Relaxed point defects in Se2ZnMg (P-4m2)

Each is one defect in a periodic cell, named by the atoms that it adds and removes. Nearby atoms may have rearranged, and its site needn't be the most stable one. Unless it was free, the lattice is the bulk crystal's, which may come from another functional.

One Se vacancy (Mg32Se63Zn32, charge +2), relaxed in r2SCAN:
127
Lattice="8.1854 8.1854 0 -8.1854 8.1854 0 0 0 23.3498" pbc="T T T"
Se -4.091 4.093 -0.001
Se 4.092 4.093 -0.002
Se -4.036 8.187 0.027
Se 4.037 8.185 0.028
Zn -4.074 6.114 1.39
Zn 4.075 6.11 1.391
Zn 0 6.181 1.406
Zn 0 10.192 1.406
Zn -4.075 10.26 1.391
Zn 4.076 10.259 1.39
Zn 0.001 2.557 1.743
Zn 0.001 13.818 1.739
Se -6.114 6.146 2.786
Se -2.049 6.137 2.771
Se 2.049 6.136 2.772
Se 6.116 6.146 2.786
Se -6.115 10.226 2.786
Se -2.049 10.234 2.771
Se 2.05 10.235 2.77
Se 6.116 10.227 2.786
Zn -2.065 4.119 4.208
Zn 2.066 4.118 4.208
Zn -6.167 8.186 4.219
Zn -2.043 8.187 4.175
Zn 2.046 8.186 4.175
Zn 6.168 8.187 4.219
Zn -2.065 12.253 4.207
Zn 2.065 12.253 4.208
Se 0.001 4.089 5.535
Se -4.098 8.185 5.526
Se 0.001 8.186 5.532
Se 4.1 8.185 5.527
Se 0 12.282 5.536
Se 0 0 5.57
Se -4.093 4.093 5.564
Se 4.094 4.093 5.565
Mg 0 2.06 7.114
Mg 0 6.143 7.091
Mg -4.094 6.152 7.104
Mg 4.094 6.152 7.104
Mg -4.094 10.219 7.104
Mg 0 10.228 7.091
Mg 4.094 10.219 7.104
Mg 0 14.311 7.114
Se -2.048 2.047 8.613
Se 2.048 2.047 8.613
Se -6.137 6.139 8.613
Se -2.043 6.14 8.604
Se 2.044 6.14 8.604
Se 6.138 6.139 8.613
Se -2.044 10.231 8.603
Se 2.044 10.231 8.604
Mg -2.043 8.186 10.148
Mg 2.044 8.186 10.149
Mg -2.047 4.097 10.152
Mg 2.047 4.097 10.152
Mg -6.138 8.185 10.156
Mg 6.138 8.185 10.155
Mg -2.047 12.274 10.152
Mg 2.047 12.274 10.152
Se 0 0 11.673
Se -4.093 4.093 11.674
Se 0 4.097 11.674
Se 4.093 4.093 11.674
Se -4.088 8.185 11.674
Se 0 8.186 11.674
Se 4.089 8.186 11.674
Se 0 12.274 11.674
Mg 0 2.047 13.192
Mg -4.088 6.138 13.196
Mg 0 6.142 13.199
Mg 4.088 6.138 13.196
Mg -4.088 10.233 13.196
Mg 0 10.229 13.199
Mg 4.088 10.233 13.196
Mg 0 14.324 13.192
Se -2.047 2.048 14.734
Se 2.047 2.048 14.734
Se -6.138 6.138 14.734
Se -2.045 6.142 14.744
Se 2.045 6.142 14.744
Se 6.139 6.138 14.734
Se -2.045 10.229 14.744
Se 2.045 10.23 14.744
Mg -2.034 4.091 16.243
Mg 2.033 4.091 16.243
Mg -6.125 8.185 16.233
Mg 6.125 8.186 16.233
Mg -2.034 12.28 16.243
Mg 2.034 12.28 16.243
Mg -2.041 8.186 16.257
Mg 2.041 8.186 16.257
Se 0 0 17.775
Se -4.092 4.094 17.781
Se 0 4.085 17.82
Se 4.093 4.093 17.781
Se -4.095 8.186 17.81
Se 0 8.187 17.816
Se 4.095 8.186 17.81
Se 0 12.287 17.819
Zn 0.001 2.016 19.131
Zn -4.067 6.121 19.14
Zn 4.067 6.121 19.139
Zn -4.066 10.251 19.14
Zn 4.067 10.252 19.139
Zn -0.001 14.355 19.131
Zn 0 6.14 19.172
Zn 0.002 10.234 19.173
Se -2.041 2.069 20.557
Se 2.042 2.069 20.557
Se -2.049 6.133 20.573
Se 2.049 6.134 20.573
Se -2.047 10.236 20.574
Se 2.049 10.237 20.574
Se -2.042 14.303 20.558
Se 2.041 14.304 20.558
Zn -5.615 8.186 21.599
Zn 5.615 8.186 21.599
Zn -2.004 8.185 21.936
Zn 2.004 8.185 21.936
Zn -2.075 4.108 21.958
Zn 2.075 4.108 21.958
Zn -2.076 12.262 21.957
Zn 2.078 12.264 21.957
Se 0 4.142 23.319
Se 0 8.187 23.346
Se 0.001 12.23 23.316

One Se vacancy (Mg32Se63Zn32, charge -2), relaxed in r2SCAN:
127
Lattice="8.1854 8.1854 0 -8.1854 8.1854 0 0 0 23.3498" pbc="T T T"
Se 4.093 4.093 0.002
Se -4.031 8.155 0.013
Se 0.002 8.185 0.005
Se 4.036 8.215 0.013
Zn -0.499 1.63 0.798
Zn 0.509 14.752 0.782
Zn -4.051 6.136 1.414
Zn 0.008 6.11 1.363
Zn 4.162 6.17 1.378
Zn -4.163 10.202 1.376
Zn 4.051 10.234 1.414
Zn -0.008 10.262 1.363
Se 1.871 1.976 2.575
Se -1.875 14.395 2.578
Se 2.068 6.118 2.737
Se -2.068 10.253 2.737
Se -6.1 6.13 2.77
Se -2.008 6.137 2.798
Se 2.008 10.234 2.799
Se 6.097 10.243 2.774
Zn 2.011 3.989 3.992
Zn 6.138 8.149 4.047
Zn -6.139 8.222 4.047
Zn -2.017 12.383 3.992
Zn -2.04 4.07 4.142
Zn -2.047 8.219 4.117
Zn 2.046 8.152 4.118
Zn 2.037 12.302 4.141
Se 4.09 4.093 5.422
Se 0 0.001 5.506
Se 0.026 4.077 5.521
Se -4.102 8.207 5.511
Se -0.001 8.187 5.535
Se 4.101 8.165 5.511
Se -0.029 12.295 5.52
Se -4.094 4.094 5.557
Mg 0.007 2.03 7.03
Mg -0.001 6.126 7.032
Mg 4.075 6.103 6.995
Mg -4.105 6.163 7.034
Mg -0.002 10.247 7.032
Mg 4.103 10.21 7.034
Mg -4.077 10.269 6.995
Mg -0.009 14.342 7.029
Se -2.038 2.04 8.601
Se -2.05 6.142 8.594
Se 2.048 6.134 8.59
Se 6.117 6.134 8.582
Se -6.119 10.239 8.583
Se -2.05 10.238 8.59
Se 2.049 10.231 8.594
Se 2.036 14.333 8.601
Mg -2.047 4.092 10.124
Mg 2.047 4.091 10.123
Mg -6.135 8.197 10.125
Mg -2.046 8.191 10.122
Mg 2.046 8.182 10.122
Mg 6.134 8.175 10.124
Mg -2.049 12.282 10.123
Mg 2.046 12.281 10.124
Se -0.001 0.001 11.672
Se -4.093 4.094 11.674
Se 0.001 4.094 11.672
Se 4.092 4.093 11.674
Se -4.09 8.189 11.676
Se 0 8.186 11.674
Se 4.089 8.184 11.676
Se -0.002 12.278 11.672
Mg 0.012 2.048 13.222
Mg -4.092 6.14 13.222
Mg 0.005 6.139 13.224
Mg 4.094 6.137 13.224
Mg -4.094 10.234 13.224
Mg -0.005 10.233 13.224
Mg 4.093 10.232 13.222
Mg -0.011 14.323 13.222
Se -6.146 6.153 14.745
Se 6.147 10.218 14.744
Se 2.054 2.066 14.766
Se -2.043 6.135 14.755
Se 2.052 6.132 14.76
Se -2.051 10.239 14.759
Se 2.043 10.235 14.754
Se -2.053 14.305 14.765
Mg -2.02 4.077 16.309
Mg -6.152 8.194 16.321
Mg -2.057 8.188 16.313
Mg 2.06 8.184 16.314
Mg 6.154 8.177 16.32
Mg 2.023 12.293 16.309
Mg 2.086 4.105 16.357
Mg -2.085 12.266 16.356
Se 0.001 0 17.844
Se -4.09 4.092 17.782
Se 0.023 4.07 17.838
Se -4.103 8.209 17.827
Se 0.001 8.186 17.811
Se 4.106 8.159 17.828
Se -0.021 12.3 17.837
Se -4.092 12.277 17.938
Zn -4.098 6.139 19.206
Zn 0.028 6.131 19.223
Zn -0.026 10.24 19.224
Zn 4.107 10.229 19.206
Zn 0.03 2.036 19.312
Zn -0.031 14.335 19.31
Zn 4.188 6.179 19.364
Zn -4.186 10.19 19.362
Se -2.069 2.088 20.569
Se 2.057 6.098 20.608
Se -2.038 6.179 20.554
Se 2.043 10.191 20.552
Se -2.056 10.273 20.607
Se 2.073 14.276 20.56
Se 6.205 6.325 20.779
Se -6.203 10.048 20.777
Zn -2.045 4.131 21.94
Zn 2.045 12.237 21.939
Zn 2.014 4.015 21.994
Zn -2.033 8.214 21.978
Zn 2.038 8.157 21.979
Zn -2.012 12.357 21.994
Zn -6.379 7.789 22.465
Zn 6.393 8.581 22.485
Se -4.093 4.093 23.347
Se -0.035 4.078 23.346
Se 0.037 12.297 23.347

One Se vacancy (Mg32Se63Zn32, charge -1, atomic moments summing to 0.6 μB), relaxed in r2SCAN:
127
Lattice="8.1854 8.1854 0 -8.1854 8.1854 0 0 0 23.3498" pbc="T T T"
Se -0.026 4.032 -0.001
Se -4.092 4.093 -0.002
Se 4.093 4.093 -0.001
Se -4.096 8.164 0.01
Se 0.001 8.186 0.006
Se 4.1 8.207 0.009
Se 0.027 12.341 -0.001
Zn -0.29 1.628 0.9
Zn 0.299 14.75 0.886
Zn -4.056 6.139 1.397
Zn 0.009 6.102 1.365
Zn 4.152 6.158 1.377
Zn -4.15 10.213 1.376
Zn 4.055 10.232 1.396
Zn -0.009 10.27 1.365
Se 1.882 1.977 2.575
Se -1.879 14.394 2.573
Se 2.066 6.118 2.73
Se -6.138 6.164 2.702
Se 6.136 10.208 2.705
Se -2.065 10.252 2.73
Se -2.015 6.142 2.772
Se 2.014 10.229 2.772
Zn 2.001 4.002 4.01
Zn -2.002 12.37 4.009
Zn -2.031 4.062 4.092
Zn -6.147 8.217 4.056
Zn -2.047 8.217 4.123
Zn 2.046 8.153 4.123
Zn 6.146 8.152 4.056
Zn 2.029 12.311 4.09
Se 4.092 4.093 5.403
Se 0 0 5.499
Se -4.094 4.094 5.49
Se 0.008 4.074 5.499
Se -4.11 8.203 5.491
Se -0.001 8.186 5.521
Se 4.109 8.169 5.492
Se -0.009 12.298 5.499
Mg 0.004 2.032 7.035
Mg -4.1 6.147 7.016
Mg -0.002 6.123 7.03
Mg 4.08 6.106 6.995
Mg 0.001 10.249 7.03
Mg 4.098 10.226 7.016
Mg -4.081 10.265 6.995
Mg -0.005 14.339 7.035
Se -6.14 6.141 8.585
Se -2.054 6.138 8.578
Se 2.049 6.134 8.578
Se 6.12 6.135 8.575
Se -6.121 10.236 8.575
Se -2.05 10.238 8.577
Se 2.053 10.234 8.578
Se 6.138 10.231 8.585
Mg -2.049 4.093 10.124
Mg 2.047 4.091 10.124
Mg -6.134 8.191 10.123
Mg -2.047 8.188 10.119
Mg 2.046 8.184 10.119
Mg 6.133 8.181 10.123
Mg -2.048 12.281 10.123
Mg 2.048 12.279 10.124
Se 0 0 11.673
Se -4.093 4.093 11.675
Se 0 4.096 11.672
Se 4.092 4.093 11.674
Se -4.089 8.186 11.677
Se 0 8.186 11.674
Se 4.088 8.185 11.676
Se -0.001 12.276 11.672
Mg 0.006 2.051 13.224
Mg -4.092 6.138 13.224
Mg 0.002 6.139 13.228
Mg 4.094 6.138 13.224
Mg -4.094 10.234 13.224
Mg -0.002 10.233 13.228
Mg 4.092 10.233 13.224
Mg -0.005 14.321 13.224
Se -2.044 2.044 14.763
Se 2.051 2.065 14.773
Se -6.141 6.142 14.763
Se -2.047 6.133 14.77
Se 2.052 6.134 14.772
Se -2.052 10.237 14.771
Se 2.047 10.238 14.77
Se -2.051 14.306 14.773
Mg -2.037 4.084 16.328
Mg -6.149 8.191 16.313
Mg -2.058 8.185 16.317
Mg 2.06 8.186 16.317
Mg 6.15 8.179 16.313
Mg 2.039 12.286 16.328
Mg 2.08 4.103 16.353
Mg -2.078 12.267 16.353
Se 0.001 0 17.847
Se -4.107 8.197 17.845
Se 0.001 8.185 17.83
Se 4.109 8.175 17.847
Se -4.092 4.093 17.85
Se 0.017 4.071 17.856
Se 4.093 4.093 17.947
Se -0.015 12.3 17.855
Zn 0.029 6.134 19.228
Zn -4.109 6.155 19.248
Zn -0.028 10.237 19.226
Zn 0.031 2.034 19.291
Zn 4.177 6.184 19.342
Zn -4.175 10.187 19.34
Zn 4.113 10.217 19.251
Zn -0.031 14.337 19.291
Se -2.032 2.057 20.627
Se 2.062 6.11 20.617
Se -2.037 6.171 20.58
Se 2.039 10.2 20.579
Se -2.061 10.262 20.615
Se 2.035 14.311 20.622
Se 6.203 6.308 20.777
Se -6.202 10.065 20.774
Zn 2.024 4.035 21.989
Zn -2.044 4.129 21.957
Zn -2.055 8.209 21.984
Zn 2.058 8.164 21.986
Zn 2.045 12.242 21.956
Zn -2.023 12.337 21.988
Zn -6.427 7.922 22.397
Zn 6.439 8.451 22.409

One Mg vacancy (Mg31Se64Zn32, charge -2), relaxed in r2SCAN:
127
Lattice="8.1854 8.1854 0 -8.1854 8.1854 0 0 0 23.3498" pbc="T T T"
Se -4.087 4.093 0.004
Se 0.001 4.1 0.008
Se 4.09 4.094 0.005
Se -4.097 8.184 0.004
Se 0.001 8.191 0
Se 4.098 8.183 0.004
Se 0 12.273 0.001
Se 0.001 16.364 0.009
Zn 0.003 2.047 1.437
Zn -4.091 6.138 1.431
Zn 4.097 6.139 1.432
Zn 0.003 6.151 1.432
Zn -4.119 10.231 1.431
Zn 0.001 10.231 1.428
Zn 4.12 10.231 1.43
Zn 0.001 14.313 1.432
Se -2.041 2.048 2.779
Se 2.043 2.046 2.782
Se -6.137 6.136 2.777
Se -2.045 6.141 2.777
Se 2.049 6.142 2.778
Se -2.051 10.233 2.779
Se 2.053 10.232 2.777
Se -2.044 14.325 2.78
Zn -1.931 4.102 4.229
Zn 1.932 4.101 4.231
Zn -6.253 8.177 4.23
Zn -2.07 8.178 4.188
Zn 2.074 8.179 4.188
Zn 6.257 8.184 4.23
Zn -2.069 12.287 4.189
Zn 2.073 12.285 4.188
Se -4.065 4.089 5.533
Se 4.067 4.089 5.533
Se -4.119 8.19 5.532
Se 0.002 8.167 5.539
Se 4.122 8.191 5.533
Se 0.002 12.295 5.54
Se 0.002 0.128 5.62
Se 0 3.965 5.619
Mg 0.001 6.036 7.023
Mg 0.001 14.427 7.023
Mg -4.093 6.139 7.065
Mg 4.094 6.139 7.065
Mg -4.209 10.232 7.118
Mg 0 10.231 7.061
Mg 4.208 10.233 7.119
Se -1.952 2.045 8.559
Se 1.951 2.046 8.558
Se -6.141 6.14 8.6
Se -2.044 6.137 8.599
Se 2.045 6.139 8.599
Se -2.061 10.231 8.582
Se 2.061 10.232 8.583
Se -2.043 14.325 8.599
Mg -2.039 4.014 10.058
Mg 2.039 4.015 10.057
Mg -2.057 8.181 10.101
Mg 2.055 8.182 10.101
Mg -6.147 8.263 10.057
Mg 6.145 8.262 10.058
Mg -2.056 12.281 10.101
Mg 2.056 12.281 10.102
Se -4.086 4.094 11.661
Se 0 4.101 11.664
Se 4.085 4.094 11.66
Se -4.101 8.183 11.66
Se -0.001 8.191 11.658
Se 4.098 8.183 11.661
Se 0 12.272 11.66
Se 0 16.362 11.663
Mg 0 2.046 13.15
Mg -4.093 6.139 13.167
Mg 0 6.133 13.165
Mg 4.092 6.138 13.167
Mg -4.096 10.231 13.163
Mg 0 10.231 13.177
Mg 4.095 10.231 13.164
Mg -0.001 14.33 13.165
Se -2.044 2.046 14.729
Se 2.043 2.046 14.729
Se -2.046 6.141 14.733
Se 2.046 6.141 14.733
Se -2.049 10.231 14.733
Se 2.049 10.231 14.733
Se -2.047 14.322 14.733
Se 2.046 14.322 14.733
Mg -2.045 4.09 16.254
Mg 2.044 4.09 16.254
Mg -6.141 8.187 16.254
Mg -2.048 8.184 16.26
Mg 2.047 8.184 16.26
Mg 6.141 8.187 16.254
Mg -2.048 12.278 16.26
Mg 2.047 12.278 16.26
Se 0 0 17.803
Se -4.09 4.092 17.803
Se 0 4.091 17.802
Se 4.09 4.093 17.803
Se -4.096 8.185 17.803
Se 0 8.185 17.805
Se 4.096 8.186 17.803
Se 0 12.278 17.805
Zn 0.001 2.046 19.201
Zn -4.093 6.139 19.202
Zn 0 6.137 19.202
Zn 4.093 6.139 19.203
Zn -4.097 10.231 19.202
Zn 0 10.232 19.204
Zn 4.097 10.231 19.202
Zn 0 14.326 19.202
Se -2.043 2.046 20.579
Se 2.044 2.046 20.579
Se -2.046 6.141 20.577
Se 2.046 6.141 20.577
Se -2.049 10.231 20.577
Se 2.049 10.232 20.577
Se -2.046 14.322 20.578
Se 2.046 14.322 20.577
Zn -2.04 4.094 21.981
Zn 2.042 4.095 21.982
Zn -6.144 8.183 21.982
Zn -2.051 8.186 21.983
Zn 2.053 8.187 21.983
Zn 6.147 8.184 21.981
Zn -2.051 12.277 21.983
Zn 2.052 12.277 21.983

One Mg vacancy (Mg31Se64Zn32, charge -1, atomic moments summing to 0.7 μB), relaxed in r2SCAN:
127
Lattice="8.1854 8.1854 0 -8.1854 8.1854 0 0 0 23.3498" pbc="T T T"
Se -4.096 4.1 0.012
Se 0.001 4.1 0.004
Se 4.098 4.1 0.012
Se -4.088 8.178 0.01
Se 0.001 8.189 0.011
Se 4.09 8.178 0.01
Se 0.001 12.274 0.01
Se 0.001 16.363 0.005
Zn 0.003 2.046 1.406
Zn -4.09 6.14 1.43
Zn 0.003 6.144 1.413
Zn 4.095 6.14 1.43
Zn -4.069 10.231 1.404
Zn 0.002 10.231 1.419
Zn 4.075 10.232 1.404
Zn 0.003 14.318 1.413
Se -6.119 10.233 2.745
Se 6.124 10.233 2.744
Se -2.036 6.137 2.79
Se 2.041 6.137 2.791
Se -2.034 10.231 2.799
Se 2.038 10.232 2.798
Se -2.036 14.327 2.791
Se 2.041 14.327 2.791
Zn -2.016 4.072 4.187
Zn 2.017 4.072 4.188
Zn -6.168 8.207 4.187
Zn -2.055 8.177 4.201
Zn 2.058 8.178 4.201
Zn 6.17 8.207 4.188
Zn -2.054 12.286 4.2
Zn 2.057 12.285 4.2
Se 0.001 0.129 5.522
Se 0 3.965 5.523
Se -4.082 4.085 5.544
Se 4.084 4.085 5.544
Se -4.102 8.193 5.545
Se 4.104 8.193 5.545
Se 0.002 8.127 5.567
Se 0.001 12.336 5.567
Mg 0 6.005 7.097
Mg -4.093 6.139 7.072
Mg 4.093 6.139 7.072
Mg -4.199 10.232 7.134
Mg 0 10.232 7.073
Mg 4.199 10.232 7.134
Mg 0 14.458 7.096
Se -1.926 2.046 8.524
Se 1.926 2.046 8.523
Se -2.053 6.124 8.606
Se 2.053 6.124 8.606
Se -6.132 6.154 8.606
Se 6.132 6.154 8.606
Se -2.06 10.232 8.58
Se 2.059 10.232 8.581
Mg -2.038 3.997 10.071
Mg 2.037 3.997 10.071
Mg -2.055 8.183 10.112
Mg 2.054 8.183 10.112
Mg -6.147 8.281 10.071
Mg 6.146 8.281 10.071
Mg -2.055 12.28 10.113
Mg 2.054 12.28 10.113
Se -4.084 4.09 11.653
Se 0 4.095 11.66
Se 4.083 4.09 11.653
Se -4.101 8.187 11.654
Se -0.001 8.188 11.654
Se 4.1 8.187 11.654
Se 0 12.275 11.655
Se -0.001 16.367 11.659
Mg -0.001 2.046 13.164
Mg -4.093 6.138 13.167
Mg -0.001 6.13 13.169
Mg 4.092 6.138 13.167
Mg -4.094 10.231 13.172
Mg -0.001 10.231 13.18
Mg 4.093 10.231 13.173
Mg -0.001 14.333 13.17
Se -2.047 2.046 14.73
Se 2.046 2.046 14.73
Se -6.138 6.137 14.728
Se -2.048 6.141 14.728
Se 2.047 6.141 14.728
Se 6.137 6.137 14.728
Se -2.048 10.231 14.732
Se 2.047 10.231 14.732
Mg -2.046 4.092 16.256
Mg 2.045 4.092 16.256
Mg -6.14 8.185 16.256
Mg -2.048 8.184 16.26
Mg 2.047 8.183 16.261
Mg 6.14 8.185 16.256
Mg -2.047 12.279 16.26
Mg 2.046 12.279 16.26
Se 0 0.001 17.807
Se -4.091 4.093 17.807
Se 0 4.091 17.807
Se 4.091 4.093 17.807
Se -4.095 8.185 17.808
Se 0 8.185 17.809
Se 4.094 8.185 17.808
Se 0 12.279 17.81
Zn 0 2.047 19.202
Zn -4.093 6.139 19.201
Zn 0 6.136 19.201
Zn 4.093 6.139 19.201
Zn -4.095 10.232 19.2
Zn 0 10.232 19.203
Zn 4.096 10.232 19.2
Zn 0 14.327 19.201
Se -2.047 2.046 20.588
Se 2.048 2.046 20.588
Se -2.046 6.141 20.583
Se 2.046 6.141 20.583
Se -2.048 10.232 20.586
Se 2.049 10.232 20.586
Se -2.046 14.322 20.583
Se 2.047 14.322 20.583
Zn -2.048 4.097 21.976
Zn 2.05 4.097 21.976
Zn -6.137 8.181 21.976
Zn -2.045 8.183 21.978
Zn 2.047 8.184 21.978
Zn 6.139 8.181 21.976
Zn -2.045 12.279 21.978
Zn 2.047 12.28 21.978

One Zn vacancy (Mg32Se64Zn31, charge -2), relaxed in r2SCAN:
127
Lattice="8.1854 8.1854 0 -8.1854 8.1854 0 0 0 23.3498" pbc="T T T"
Se -4.084 4.084 0
Se 4.082 4.083 0.001
Se -4.102 8.192 0
Se 4.101 8.193 0
Se 0 0.046 0.069
Se -0.002 4.049 0.068
Zn -0.003 6.093 1.318
Zn -0.002 14.372 1.317
Zn -4.098 6.137 1.38
Zn 4.091 6.137 1.38
Zn 0 10.231 1.382
Zn -4.143 10.229 1.464
Zn 4.144 10.23 1.464
Se -1.982 2.047 2.692
Se 1.983 2.045 2.693
Se -6.144 6.149 2.766
Se -2.047 6.127 2.763
Se 2.044 6.127 2.764
Se 6.139 6.15 2.764
Se -2.033 10.231 2.781
Se 2.033 10.231 2.78
Zn -2.063 3.999 4.076
Zn 2.067 3.998 4.076
Zn -2.052 8.162 4.132
Zn 2.052 8.16 4.131
Zn -6.119 8.277 4.076
Zn 6.121 8.279 4.076
Zn -2.051 12.302 4.131
Zn 2.054 12.299 4.132
Se 0 0 5.515
Se -4.095 4.095 5.543
Se 0.001 4.09 5.515
Se -4.089 8.182 5.543
Se 0 8.183 5.542
Se 4.089 8.182 5.542
Se -4.088 12.281 5.543
Se 0.001 12.279 5.542
Mg 0 2.045 7.011
Mg -4.092 6.138 7.044
Mg 0 6.116 7.029
Mg 4.093 6.139 7.044
Mg -4.091 10.232 7.038
Mg 0 10.231 7.048
Mg 4.091 10.231 7.038
Mg 0 14.345 7.03
Se -2.042 2.046 8.596
Se 2.042 2.046 8.597
Se -2.042 6.137 8.604
Se 2.043 6.137 8.604
Se -2.047 10.231 8.608
Se 2.048 10.231 8.608
Se -2.042 14.326 8.605
Se 2.043 14.325 8.604
Mg -2.045 4.088 10.12
Mg 2.045 4.088 10.12
Mg -6.14 8.189 10.12
Mg -2.046 8.182 10.124
Mg 2.046 8.182 10.125
Mg 6.141 8.189 10.12
Mg -2.045 12.28 10.125
Mg 2.046 12.281 10.125
Se 0 0 11.672
Se -4.091 4.093 11.672
Se 0 4.092 11.672
Se 4.091 4.093 11.671
Se -4.094 8.185 11.672
Se 0 8.184 11.674
Se 4.095 8.185 11.672
Se 0 12.278 11.675
Mg 0 2.046 13.208
Mg -4.093 6.139 13.209
Mg 0 6.138 13.21
Mg 4.093 6.139 13.209
Mg -4.096 10.232 13.208
Mg 0 10.232 13.209
Mg 4.096 10.232 13.208
Mg 0 14.326 13.21
Se -2.044 2.046 14.742
Se 2.044 2.047 14.742
Se -6.139 6.14 14.743
Se -2.047 6.139 14.743
Se 2.046 6.139 14.743
Se 6.139 6.14 14.743
Se -2.048 10.232 14.738
Se 2.048 10.232 14.738
Mg -2.04 4.092 16.3
Mg 2.04 4.092 16.299
Mg -6.147 8.187 16.299
Mg -2.052 8.188 16.295
Mg 2.05 8.188 16.295
Mg 6.146 8.187 16.3
Mg -2.051 12.276 16.295
Mg 2.05 12.276 16.295
Se 0 0.004 17.823
Se 0 4.092 17.822
Se 4.088 4.087 17.809
Se -4.098 8.193 17.808
Se -0.001 8.19 17.802
Se 4.097 8.193 17.808
Se 0 12.276 17.803
Se 4.096 12.273 17.809
Zn -4.096 6.141 19.216
Zn -0.002 6.149 19.23
Zn 4.092 6.141 19.215
Zn -4.128 10.232 19.245
Zn -0.001 10.234 19.221
Zn 4.128 10.232 19.244
Zn -0.004 14.317 19.231
Zn 0 2.049 19.268
Se -2.04 2.046 20.617
Se 2.04 2.046 20.617
Se -2.054 6.146 20.574
Se 2.051 6.145 20.573
Se 6.131 6.133 20.575
Se -2.054 10.233 20.573
Se 2.053 10.233 20.572
Se 2.049 14.319 20.573
Zn -1.961 4.121 22.042
Zn 1.958 4.121 22.042
Zn -6.227 8.159 22.042
Zn -2.069 8.186 21.984
Zn 2.069 8.185 21.984
Zn 6.226 8.16 22.043
Zn -2.069 12.281 21.987
Zn 2.069 12.281 21.984
Se 0 8.197 23.334
Se 0.001 12.267 23.336

One Zn vacancy (Mg32Se64Zn31, charge -1, atomic moments summing to 0.7 μB), relaxed in r2SCAN:
127
Lattice="8.1854 8.1854 0 -8.1854 8.1854 0 0 0 23.3498" pbc="T T T"
Se 0 4.096 0.023
Se -4.089 8.195 0.009
Se 4.088 8.195 0.009
Se 8.185 8.184 0.024
Se -4.09 12.269 0.009
Se 4.089 12.268 0.008
Zn -4.094 6.139 1.38
Zn -0.001 6.109 1.378
Zn 4.092 6.139 1.38
Zn 0 10.232 1.401
Zn 0 14.355 1.378
Zn -4.137 10.232 1.468
Zn 4.137 10.232 1.468
Se -1.968 2.045 2.66
Se 1.969 2.045 2.66
Se -2.051 6.123 2.769
Se 2.05 6.122 2.77
Se -6.135 6.154 2.77
Se 6.134 6.155 2.77
Se -2.035 10.231 2.778
Se 2.034 10.231 2.778
Zn -2.05 3.991 4.084
Zn 2.051 3.991 4.084
Zn -2.053 8.167 4.142
Zn 2.053 8.167 4.142
Zn -6.134 8.286 4.085
Zn 6.134 8.286 4.085
Zn -2.052 12.295 4.142
Zn 2.053 12.295 4.142
Se 0 0.006 5.509
Se -4.087 4.089 5.525
Se 0 4.084 5.509
Se 4.089 4.089 5.525
Se -4.097 8.187 5.526
Se 0 8.182 5.533
Se 4.097 8.188 5.526
Se 0 12.28 5.533
Mg 0 2.045 7.028
Mg -4.092 6.138 7.041
Mg 0 6.116 7.036
Mg 4.093 6.138 7.041
Mg -4.093 10.231 7.045
Mg 4.093 10.231 7.045
Mg 0 14.345 7.037
Mg 0 10.231 7.055
Se -2.043 2.046 8.592
Se 2.043 2.046 8.593
Se -6.139 6.14 8.593
Se -2.045 6.136 8.593
Se 2.046 6.136 8.592
Se 6.14 6.14 8.593
Se -2.049 10.231 8.6
Se 2.049 10.231 8.6
Mg -2.045 4.089 10.123
Mg 2.046 4.089 10.123
Mg -6.139 8.187 10.123
Mg -2.046 8.181 10.125
Mg 2.046 8.181 10.125
Mg 6.14 8.187 10.123
Mg -2.046 12.281 10.125
Mg 2.046 12.281 10.125
Se 0 0 11.67
Se -4.092 4.093 11.67
Se 0 4.092 11.671
Se 4.092 4.093 11.67
Se -4.093 8.184 11.67
Se 0 8.184 11.671
Se 4.094 8.184 11.67
Se 0 12.279 11.672
Mg 0 2.046 13.208
Mg -4.093 6.138 13.208
Mg 0 6.137 13.208
Mg 4.093 6.138 13.208
Mg -4.094 10.231 13.207
Mg 0 10.231 13.207
Mg 4.094 10.231 13.207
Mg 0 14.326 13.208
Se -2.046 2.046 14.748
Se 2.046 2.046 14.748
Se -6.139 6.14 14.748
Se -2.047 6.138 14.748
Se 2.046 6.138 14.748
Se 6.139 6.14 14.748
Se -2.047 10.232 14.746
Se 2.047 10.232 14.746
Mg -2.044 4.093 16.294
Mg 2.044 4.093 16.294
Mg -6.143 8.186 16.294
Mg -2.049 8.186 16.29
Mg 2.048 8.186 16.29
Mg 6.142 8.186 16.294
Mg -2.05 12.278 16.29
Mg 2.049 12.278 16.29
Se 0 0.006 17.826
Se -4.092 4.093 17.821
Se -0.001 4.089 17.824
Se 4.091 4.092 17.821
Se -4.094 8.188 17.82
Se -0.001 8.187 17.816
Se 4.093 8.188 17.82
Se -0.001 12.279 17.816
Zn -0.002 2.049 19.248
Zn -4.097 6.141 19.219
Zn -0.002 6.14 19.217
Zn 4.092 6.141 19.219
Zn -4.121 10.232 19.228
Zn -0.002 10.233 19.214
Zn 4.119 10.232 19.227
Zn -0.003 14.325 19.218
Se -2.044 2.047 20.608
Se 2.042 2.047 20.607
Se -6.143 6.143 20.591
Se -2.048 6.137 20.59
Se 2.044 6.136 20.59
Se 6.138 6.143 20.591
Se -2.053 10.232 20.58
Se 2.051 10.233 20.579
Zn -2.009 4.096 22.026
Zn 2.008 4.095 22.026
Zn -6.177 8.185 22.027
Zn -2.064 8.185 21.98
Zn 2.063 8.185 21.98
Zn 6.176 8.185 22.027
Zn -2.065 12.28 21.981
Zn 2.064 12.28 21.981
Se 0 8.187 23.345
Se 0 12.277 23.345
